Relaxed structures from a DFT study of the gas-phase reaction HfCl4 + SiF(OH)(OSiH3)2 → Hf(OSiF(OSiH3)2)Cl3 + HCl; second reactant: a molecular model of a silanol beside a fluoride, surface modeled: silica

They can include metastable forms and fragments. Learned potentials proposed many of the starting structures.

A free molecule (3 Cl, 1 F, 6 H, 1 Hf, 3 O and 3 Si atoms, singlet), relaxed in ωB97X-D3(BJ):
17
pbc="F F F"
Hf -0.6 -1.999 0.749
Cl -2.674 -2.974 0.332
Cl -0.769 -0.37 2.415
Cl 0.875 -3.7 1.35
O 0.019 -1.106 -0.828
Si 0.474 0.344 -1.413
F 0.929 0.17 -2.917
O -0.77 1.364 -1.369
Si -2.25 1.465 -0.659
H -2.191 2.398 0.489
H -2.639 0.111 -0.177
H -3.231 1.934 -1.663
O 1.717 0.905 -0.556
Si 2.588 0.471 0.769
H 4.025 0.435 0.414
H 2.343 1.438 1.862
H 2.153 -0.885 1.201

The reactants' complex (4 Cl, 1 F, 7 H, 1 Hf, 3 O and 3 Si atoms, singlet), relaxed in ωB97X-D3(BJ):
19
pbc="F F F"
Hf -2.557 -0.154 -0.545
Cl -3.603 -1.64 0.969
Cl -2.853 2.115 -0.115
Cl -4.043 -0.449 -2.315
Cl -0.577 -0.666 -1.739
O -1.064 -0.167 1.215
H -1.437 -0.597 1.998
Si 0.512 0.399 1.309
F 0.678 0.807 2.829
O 0.613 1.678 0.373
Si 1.191 2.27 -1.062
H 0.048 2.547 -1.957
H 1.922 3.521 -0.754
H 2.11 1.277 -1.665
O 1.553 -0.759 0.975
Si 1.814 -2.228 0.262
H 2.288 -2.027 -1.125
H 0.555 -3.01 0.285
H 2.853 -2.916 1.064
